Relaxed structures: Pnma NiGe(101) on P42/mnm GeO2(110)

2 cells of NiGe(101) on 3 of GeO2(110), with [010] along [1-11]; the film is strained by +1.1% and −1.3% in the plane and +0.2% along its normal. The learned potential PET-MAD placed the film on the substrate, for up to three pairs of terminations. DFT then relaxed up to 6 Å on each side of the interface, with the rest of the substrate held and the rest of the film rigid, and the same atoms of each slab alone.

The strained slab of Pnma NiGe(101) alone (24 Ge and 24 Ni atoms), relaxed in r2SCAN+rVV10:
48
Lattice="2.8753 6.2219 0 -5.7505 6.2219 0 0 0 24" pbc="T T F"
Ge 0.133 2.32 6.939
Ge 1.553 5.442 6.936
Ni -1.992 3.198 7.035
Ni -0.566 6.323 7.033
Ni -4.88 6.299 7.083
Ni -3.43 9.441 7.081
Ge -2.705 7.215 7.542
Ge -1.25 10.316 7.548
Ge -1.502 4.863 8.503
Ge -0.066 7.974 8.511
Ge -0.019 0.46 9.179
Ge 1.417 3.569 9.177
Ni -0.778 2.676 9.334
Ni -3.62 5.769 9.338
Ni 0.659 5.788 9.335
Ni -2.188 8.873 9.341
Ni -1.54 4.852 10.845
Ni -4.465 7.985 10.793
Ni -0.101 7.966 10.848
Ni -3.029 11.095 10.793
Ge -2.329 7.078 10.927
Ge -0.893 10.191 10.922
Ge -0.862 2.679 11.627
Ge 0.574 5.79 11.627
Ge -5.398 6.53 12.417
Ge -3.96 9.64 12.417
Ge -2.488 5.236 13.129
Ge -1.05 8.347 13.129
Ni -0.357 4.331 13.243
Ni 1.08 7.442 13.243
Ni -3.278 7.465 13.178
Ni -1.84 10.576 13.178
Ni -2.675 3.45 14.694
Ni -5.517 6.538 14.713
Ni -1.237 6.561 14.694
Ni -4.079 9.649 14.713
Ge -0.518 2.532 14.859
Ge 0.92 5.643 14.859
Ge -3.37 7.461 15.505
Ge -1.932 10.572 15.505
Ge -2.178 5.122 16.5
Ge -0.741 8.233 16.5
Ni -1.433 2.901 16.942
Ni 0.004 6.012 16.942
Ni -4.3 6.007 16.992
Ni -2.862 9.118 16.992
Ge 0.76 3.781 17.134
Ge 2.198 6.892 17.134

The strained slab of Pnma NiGe(101) alone (24 Ge and 24 Ni atoms), relaxed in r2SCAN+rVV10:
48
Lattice="2.8753 6.2219 0 -5.7505 6.2219 0 0 0 24" pbc="T T F"
Ge -2.58 6.05 6.611
Ge -0.741 9.057 6.617
Ge -1.075 1.608 7.134
Ge 0.734 4.597 7.161
Ni -1.537 4.001 7.323
Ni -0.362 6.681 7.351
Ni -4.615 6.863 7.498
Ni -2.916 9.923 7.483
Ni 0.389 2.781 8.78
Ni 1.905 5.992 8.795
Ge -4.601 5.029 8.945
Ge -3.217 8.126 8.912
Ni -2.388 5.923 8.98
Ni -0.981 8.979 8.964
Ge -1.698 3.727 9.603
Ge -0.236 6.815 9.637
Ge 0.939 4.475 10.407
Ge -0.499 1.372 10.46
Ge -3.344 6.302 11.144
Ni -4.137 8.534 11.238
Ge -1.917 9.409 11.151
Ni -2.696 11.635 11.241
Ni -1.205 5.38 11.286
Ni 0.228 8.511 11.269
Ni -3.499 4.492 12.725
Ni -2.062 7.603 12.725
Ni -0.582 1.355 12.786
Ni 0.855 4.466 12.786
Ge -1.368 3.581 12.862
Ge 0.07 6.692 12.862
Ge -4.214 8.511 13.559
Ge -2.776 11.622 13.559
Ge -3.003 6.154 14.372
Ge -1.566 9.265 14.372
Ge -1.521 1.746 15.072
Ni -2.319 3.978 15.074
Ge -0.084 4.857 15.072
Ni -0.881 7.089 15.074
Ni -5.122 7.045 15.211
Ni -3.684 10.156 15.211
Ni -0.186 3.03 16.495
Ni 1.251 6.141 16.495
Ni -2.991 6.107 16.668
Ni -1.553 9.218 16.668
Ge -3.8 8.343 16.826
Ge -2.362 11.454 16.826
Ge -2.232 3.876 17.415
Ge -0.795 6.987 17.415
